Relaxed point defects in Zr2ON2 (Ibca)

Each is one defect in a periodic cell, named by the atoms that it adds and removes. Nearby atoms may have rearranged, and its site needn't be the most stable one. Unless it was free, the lattice is the bulk crystal's, which may come from another functional.

One N vacancy (N31O16Zr32, net moment 1 μB), relaxed in r2SCAN:
79
Lattice="0 -10.0997 0 0 -10.0997 10.1574 -10.1604 -20.1994 0" pbc="T T T"
Zr -7.616 -20.453 0.009
Zr -2.567 -14.869 0.014
Zr -10.158 -22.721 0.419
Zr -5.063 -17.697 0.393
N -8.619 -24.066 1.113
N -6.625 -18.942 1.145
N -3.636 -16.31 1.141
N -1.536 -11.275 1.136
O -9.019 -26.829 1.239
O -6.129 -21.766 1.246
O -4.012 -13.514 1.248
O -1.032 -8.486 1.253
N -8.911 -21.287 1.524
N -3.824 -19.112 1.514
N -1.243 -14.057 1.524
Zr -9.828 -25.25 2.53
Zr -7.609 -22.729 2.516
Zr -5.387 -20.192 2.549
Zr -2.548 -17.681 2.547
Zr -2.539 -12.63 2.528
Zr -0.314 -10.1 2.538
Zr -7.618 -27.781 2.614
Zr -4.775 -15.15 2.602
N -6.328 -24.161 3.539
N -1.24 -6.147 3.537
N -8.901 -29.191 3.558
N -3.837 -11.199 3.56
O -9.104 -23.655 3.82
O -1.043 -11.694 3.831
N -6.63 -21.4 3.949
O -6.11 -18.665 3.868
O -3.986 -16.779 3.866
N -3.547 -13.991 3.939
N -1.545 -8.92 3.942
N -8.64 -26.427 3.958
Zr -5.084 -22.72 4.654
Zr -0.011 -7.571 4.659
Zr -7.609 -30.028 5.085
Zr -7.615 -24.978 5.075
Zr -2.538 -15.444 5.076
Zr -2.539 -10.381 5.082
Zr -10.159 -32.826 5.498
Zr -5.08 -17.673 5.505
N -8.617 -31.481 6.214
N -6.629 -26.426 6.223
N -3.531 -19.022 6.215
N -1.548 -13.969 6.204
O -9.115 -28.707 6.327
O -6.132 -23.651 6.318
O -4.034 -21.801 6.323
O -1.058 -16.747 6.325
N -8.921 -34.253 6.604
N -6.324 -29.207 6.612
N -3.836 -16.244 6.614
N -1.242 -11.197 6.605
Zr -7.622 -32.813 7.614
Zr -9.839 -30.297 7.62
Zr -7.625 -27.775 7.615
Zr -5.401 -25.252 7.617
Zr -2.543 -22.723 7.621
Zr -4.761 -20.205 7.616
Zr -2.54 -17.672 7.622
Zr -0.337 -15.137 7.617
N -8.936 -26.35 8.608
N -3.842 -24.15 8.637
N -6.325 -21.285 8.644
N -1.236 -19.096 8.637
O -9.107 -31.891 8.915
O -6.148 -26.843 8.932
O -4.031 -18.602 8.906
O -1.059 -13.543 8.911
N -8.615 -29.117 9.03
N -6.625 -24.062 9.011
N -3.533 -21.378 9.026
N -1.553 -16.325 9.046
Zr -10.155 -37.87 9.742
Zr -5.083 -22.73 9.743
Zr -7.665 -25.495 10.078
Zr -2.531 -19.927 10.153
